Relaxed surfaces of ZnS (P63mc)

Miller indices refer to the conventional cell with roughly a = 3.8 Å, c = 12.5 Å. A slab's termination, or an adsorbate's site, needn't be the most stable one. Unless it was free, the lattice is the bulk crystal's, which may come from another functional.

A (11-20) slab (20 S and 20 Zn atoms), relaxed in r2SCAN:
40
Lattice="6.5971 0 0 0 12.4658 0 0 0 21.5576" pbc="T T F"
S 3.203 2.353 6.835
S 3.394 8.586 6.835
S 5.555 5.421 6.875
S 1.042 11.654 6.875
Zn 2.994 0.188 7.375
Zn 5.153 3.281 7.423
Zn 3.603 6.421 7.375
Zn 1.444 9.514 7.423
Zn 2.214 3.069 8.803
Zn 6.583 6.156 8.806
Zn 4.383 9.302 8.803
Zn 0.014 12.389 8.806
S 0.003 2.274 8.876
S 2.2 5.414 8.872
S 6.594 8.507 8.876
S 4.397 11.646 8.872
S 3.274 2.299 10.779
Zn 5.497 3.057 10.779
S 5.515 5.409 10.779
Zn 3.304 6.189 10.779
S 3.323 8.532 10.779
Zn 1.1 9.289 10.779
S 1.082 11.642 10.779
Zn 3.293 12.422 10.779
S 0.003 2.274 12.681
S 2.2 5.414 12.686
S 6.594 8.507 12.681
S 4.397 11.646 12.686
Zn 2.214 3.069 12.755
Zn 6.583 6.156 12.752
Zn 4.383 9.302 12.755
Zn 0.014 12.389 12.752
Zn 5.153 3.281 14.135
Zn 1.444 9.514 14.135
Zn 2.994 0.188 14.182
Zn 3.603 6.421 14.182
S 3.203 2.353 14.723
S 5.555 5.421 14.683
S 3.394 8.586 14.723
S 1.042 11.654 14.683

A (11-20) slab with H added as an adsorbate (1 H, 20 S and 20 Zn atoms, net moment 1 μB), relaxed in r2SCAN with the first 24 atoms held:
41
Lattice="6.5971 0 0 0 12.4658 0 0 0 21.5576" pbc="T T F"
S 3.203 2.353 5.585
S 5.555 5.421 5.625
S 3.394 8.586 5.585
S 1.042 11.654 5.625
Zn 2.994 0.188 6.125
Zn 3.603 6.421 6.125
Zn 5.153 3.281 6.173
Zn 1.444 9.514 6.173
S 0.003 2.274 7.626
Zn 2.214 3.069 7.553
S 2.2 5.414 7.622
Zn 6.583 6.156 7.556
S 6.594 8.507 7.626
Zn 4.383 9.302 7.553
S 4.397 11.646 7.622
Zn 0.014 12.389 7.556
S 3.274 2.299 9.529
Zn 5.497 3.057 9.529
S 5.515 5.409 9.529
Zn 3.304 6.189 9.529
S 3.323 8.532 9.529
Zn 1.1 9.289 9.529
S 1.082 11.642 9.529
Zn 3.293 12.422 9.529
S 6.593 2.28 11.438
S 2.201 5.405 11.435
S 6.586 8.502 11.425
S 4.389 11.66 11.441
Zn 2.211 3.048 11.501
Zn 6.585 6.149 11.502
Zn 4.383 9.323 11.5
Zn 0.006 12.407 11.472
Zn 5.135 3.279 12.898
Zn 3.602 6.423 12.928
Zn 1.422 9.504 12.885
Zn 3.096 0.103 13.159
S 5.551 5.421 13.432
S 0.994 11.634 13.431
S 3.188 2.34 13.466
S 3.38 8.59 13.462
H 3.437 11.624 14.478

A (11-20) slab with H added as an adsorbate (1 H, 20 S and 20 Zn atoms), relaxed in r2SCAN with the first 24 atoms held:
41
Lattice="6.5971 0 0 0 12.4658 0 0 0 21.5576" pbc="T T F"
S 3.203 2.353 5.585
S 5.555 5.421 5.625
S 3.394 8.586 5.585
S 1.042 11.654 5.625
Zn 2.994 0.188 6.125
Zn 3.603 6.421 6.125
Zn 5.153 3.281 6.173
Zn 1.444 9.514 6.173
S 0.003 2.274 7.626
Zn 2.214 3.069 7.553
S 2.2 5.414 7.622
Zn 6.583 6.156 7.556
S 6.594 8.507 7.626
Zn 4.383 9.302 7.553
S 4.397 11.646 7.622
Zn 0.014 12.389 7.556
S 3.274 2.299 9.529
Zn 5.497 3.057 9.529
S 5.515 5.409 9.529
Zn 3.304 6.189 9.529
S 3.323 8.532 9.529
Zn 1.1 9.289 9.529
S 1.082 11.642 9.529
Zn 3.293 12.422 9.529
S 0.008 2.25 11.434
Zn 2.161 3.1 11.389
S 6.57 8.526 11.425
S 2.191 5.428 11.456
Zn 6.578 6.206 11.481
Zn 4.369 9.378 11.481
S 4.361 11.695 11.453
Zn 0.022 12.302 11.546
Zn 5.264 3.407 12.829
Zn 3.594 6.494 12.922
Zn 1.357 9.524 12.944
S 3.363 2.197 13.251
S 5.559 5.501 13.46
S 3.365 8.642 13.464
S 0.934 11.63 13.539
Zn 3.259 12.009 13.595
H 2.812 2.905 14.254

A (11-20) slab with H added as an adsorbate (1 H, 20 S and 20 Zn atoms), relaxed in r2SCAN with the first 24 atoms held:
41
Lattice="6.5971 0 0 0 12.4658 0 0 0 21.5576" pbc="T T F"
S 3.203 2.353 5.585
S 5.555 5.421 5.625
S 3.394 8.586 5.585
S 1.042 11.654 5.625
Zn 2.994 0.188 6.125
Zn 3.603 6.421 6.125
Zn 5.153 3.281 6.173
Zn 1.444 9.514 6.173
S 0.003 2.274 7.626
Zn 2.214 3.069 7.553
S 2.2 5.414 7.622
Zn 6.583 6.156 7.556
S 6.594 8.507 7.626
Zn 4.383 9.302 7.553
S 4.397 11.646 7.622
Zn 0.014 12.389 7.556
S 3.274 2.299 9.529
Zn 5.497 3.057 9.529
S 5.515 5.409 9.529
Zn 3.304 6.189 9.529
S 3.323 8.532 9.529
Zn 1.1 9.289 9.529
S 1.082 11.642 9.529
Zn 3.293 12.422 9.529
S 2.213 5.394 11.437
S 6.57 8.499 11.417
S 4.363 11.659 11.434
Zn 6.562 12.418 11.413
S 6.595 2.291 11.458
Zn 2.242 3.012 11.532
Zn 0.005 6.14 11.49
Zn 4.37 9.335 11.493
Zn 5.153 3.334 12.924
Zn 3.603 6.429 12.925
Zn 1.393 9.432 12.903
S 5.577 5.475 13.44
S 0.983 11.641 13.43
Zn 3.705 0.137 13.536
S 3.221 2.393 13.522
S 3.378 8.605 13.473
H 6.337 11.603 14.03

A (11-20) slab (20 S and 20 Zn atoms), relaxed in HSE06+D4 with the first 24 atoms held:
40
Lattice="6.5971 0 0 0 12.4658 0 0 0 21.5576" pbc="T T F"
S 3.203 2.353 5.585
S 5.555 5.421 5.625
S 3.394 8.586 5.585
S 1.042 11.654 5.625
Zn 2.994 0.188 6.125
Zn 3.603 6.421 6.125
Zn 5.153 3.281 6.173
Zn 1.444 9.514 6.173
S 0.003 2.274 7.626
Zn 2.214 3.069 7.553
S 2.2 5.414 7.622
Zn 6.583 6.156 7.556
S 6.594 8.507 7.626
Zn 4.383 9.302 7.553
S 4.397 11.646 7.622
Zn 0.014 12.389 7.556
S 3.274 2.299 9.529
Zn 5.497 3.057 9.529
S 5.515 5.409 9.529
Zn 3.304 6.189 9.529
S 3.323 8.532 9.529
Zn 1.1 9.289 9.529
S 1.082 11.642 9.529
Zn 3.293 12.422 9.529
S 0.004 2.272 11.425
S 2.202 5.412 11.431
S 6.593 8.505 11.425
S 4.395 11.645 11.431
Zn 2.211 3.07 11.498
Zn 6.587 6.156 11.495
Zn 4.387 9.303 11.498
Zn 0.01 12.388 11.495
Zn 2.996 0.184 12.934
Zn 5.16 3.277 12.886
Zn 3.601 6.417 12.934
Zn 1.437 9.51 12.886
S 5.56 5.421 13.427
S 1.037 11.654 13.427
S 3.201 2.354 13.466
S 3.396 8.587 13.466

A (11-20) slab with H added as an adsorbate (1 H, 20 S and 20 Zn atoms, net moment 1 μB), relaxed in HSE06+D4 with the first 24 atoms held:
41
Lattice="6.5971 0 0 0 12.4658 0 0 0 21.5576" pbc="T T F"
S 3.203 2.353 5.585
S 5.555 5.421 5.625
S 3.394 8.586 5.585
S 1.042 11.654 5.625
Zn 2.994 0.188 6.125
Zn 3.603 6.421 6.125
Zn 5.153 3.281 6.173
Zn 1.444 9.514 6.173
S 0.003 2.274 7.626
Zn 2.214 3.069 7.553
S 2.2 5.414 7.622
Zn 6.583 6.156 7.556
S 6.594 8.507 7.626
Zn 4.383 9.302 7.553
S 4.397 11.646 7.622
Zn 0.014 12.389 7.556
S 3.274 2.299 9.529
Zn 5.497 3.057 9.529
S 5.515 5.409 9.529
Zn 3.304 6.189 9.529
S 3.323 8.532 9.529
Zn 1.1 9.289 9.529
S 1.082 11.642 9.529
Zn 3.293 12.422 9.529
S 6.586 2.292 11.444
S 2.221 5.386 11.423
S 6.572 8.485 11.402
Zn 6.496 12.432 11.365
Zn 2.233 3.001 11.519
Zn 0.016 6.125 11.477
Zn 4.383 9.349 11.484
S 4.326 11.667 11.468
Zn 5.154 3.32 12.933
Zn 3.62 6.391 12.924
Zn 1.446 9.365 12.857
S 1.173 11.642 13.217
S 5.608 5.463 13.439
S 3.202 2.411 13.507
S 3.421 8.57 13.471
Zn 3.68 0.133 13.65
H 0.236 11.687 14.185

A (11-20) slab with H added as an adsorbate (1 H, 20 S and 20 Zn atoms, net moment 1 μB), relaxed in HSE06+D4 with the first 24 atoms held:
41
Lattice="6.5971 0 0 0 12.4658 0 0 0 21.5576" pbc="T T F"
S 3.203 2.353 5.585
S 5.555 5.421 5.625
S 3.394 8.586 5.585
S 1.042 11.654 5.625
Zn 2.994 0.188 6.125
Zn 3.603 6.421 6.125
Zn 5.153 3.281 6.173
Zn 1.444 9.514 6.173
S 0.003 2.274 7.626
Zn 2.214 3.069 7.553
S 2.2 5.414 7.622
Zn 6.583 6.156 7.556
S 6.594 8.507 7.626
Zn 4.383 9.302 7.553
S 4.397 11.646 7.622
Zn 0.014 12.389 7.556
S 3.274 2.299 9.529
Zn 5.497 3.057 9.529
S 5.515 5.409 9.529
Zn 3.304 6.189 9.529
S 3.323 8.532 9.529
Zn 1.1 9.289 9.529
S 1.082 11.642 9.529
Zn 3.293 12.422 9.529
S 0.001 2.279 11.429
S 2.205 5.406 11.426
S 6.583 8.498 11.412
S 4.388 11.659 11.433
Zn 2.213 3.056 11.491
Zn 6.593 6.148 11.488
Zn 4.385 9.322 11.489
Zn 0.001 12.409 11.456
Zn 5.153 3.279 12.9
Zn 3.601 6.417 12.932
Zn 1.414 9.483 12.888
Zn 3.099 0.126 13.116
S 5.566 5.427 13.425
S 0.98 11.627 13.432
S 3.191 2.355 13.459
S 3.389 8.592 13.455
H 3.066 11.591 14.496

A (11-20) slab with H added as an adsorbate (1 H, 16 S and 16 Zn atoms), relaxed in RPBE with the first 16 atoms held:
33
Lattice="6.749 0 0 0 12.7421 0 0 0 19.7848" pbc="T T F"
S 6.663 2.378 5.567
S 2.281 5.521 5.621
S 0.086 8.749 5.567
S 4.468 11.892 5.621
Zn 6.455 0.174 6.148
Zn 0.294 6.545 6.148
Zn 1.892 3.336 6.204
Zn 4.857 9.707 6.204
Zn 5.617 3.127 7.536
Zn 1.132 9.499 7.536
Zn 3.367 6.29 7.551
Zn 3.382 12.661 7.551
S 3.354 2.326 7.714
S 5.628 5.525 7.694
S 3.395 8.697 7.714
S 1.121 11.896 7.694
S 6.742 2.307 9.584
Zn 2.204 3.163 9.635
S 2.25 5.546 9.612
S 6.739 8.712 9.556
S 4.457 11.934 9.61
Zn 6.74 6.345 9.711
Zn 4.482 9.568 9.724
Zn 0.008 12.558 9.778
Zn 5.415 3.484 11.041
Zn 3.664 6.611 11.133
Zn 1.378 9.687 11.146
S 3.448 2.302 11.545
S 5.679 5.621 11.7
S 3.424 8.799 11.71
S 0.938 11.826 11.788
Zn 3.3 12.228 11.789
H 2.93 3.078 12.529

A (11-20) slab with H added as an adsorbate (1 H, 16 S and 16 Zn atoms), relaxed in RPBE with the first 16 atoms held:
33
Lattice="6.749 0 0 0 12.7421 0 0 0 19.7848" pbc="T T F"
S 6.663 2.378 5.567
S 2.281 5.521 5.621
S 0.086 8.749 5.567
S 4.468 11.892 5.621
Zn 6.455 0.174 6.148
Zn 0.294 6.545 6.148
Zn 1.892 3.336 6.204
Zn 4.857 9.707 6.204
Zn 5.617 3.127 7.536
Zn 1.132 9.499 7.536
Zn 3.367 6.29 7.551
Zn 3.382 12.661 7.551
S 3.354 2.326 7.714
S 5.628 5.525 7.694
S 3.395 8.697 7.714
S 1.121 11.896 7.694
S 6.723 2.376 9.635
S 2.184 5.587 9.603
S 0.003 8.7 9.596
S 4.531 11.929 9.586
Zn 2.314 3.187 9.741
Zn 4.512 9.531 9.739
Zn 0.057 12.738 9.715
Zn 6.65 6.262 9.776
Zn 4.949 3.21 11.044
Zn 3.602 6.605 11.134
Zn 1.458 9.753 11.075
Zn 3.251 0.02 11.344
S 5.484 5.416 11.642
S 3.443 8.806 11.715
S 1.133 11.96 11.662
S 4.407 1.514 12.735
H 3.307 2.121 13.238

A (11-20) slab (16 S and 16 Zn atoms), relaxed in RPBE with the first 16 atoms held:
32
Lattice="6.749 0 0 0 12.7421 0 0 0 19.7848" pbc="T T F"
S 6.663 2.378 5.567
S 2.281 5.521 5.621
S 0.086 8.749 5.567
S 4.468 11.892 5.621
Zn 6.455 0.174 6.148
Zn 0.294 6.545 6.148
Zn 1.892 3.336 6.204
Zn 4.857 9.707 6.204
Zn 5.617 3.127 7.536
Zn 1.132 9.499 7.536
Zn 3.367 6.29 7.551
Zn 3.382 12.661 7.551
S 3.354 2.326 7.714
S 5.628 5.525 7.694
S 3.395 8.697 7.714
S 1.121 11.896 7.694
S 6.729 2.326 9.572
S 2.251 5.524 9.592
S 0.02 8.697 9.572
S 4.498 11.895 9.593
Zn 6.741 6.291 9.737
Zn 0.008 12.662 9.736
Zn 2.24 3.127 9.75
Zn 4.507 9.499 9.75
Zn 3.083 0.174 11.135
Zn 5.264 3.333 11.081
Zn 3.668 6.544 11.134
Zn 1.483 9.707 11.08
S 3.287 2.376 11.718
S 5.652 5.517 11.662
S 3.459 8.746 11.716
S 1.097 11.89 11.663
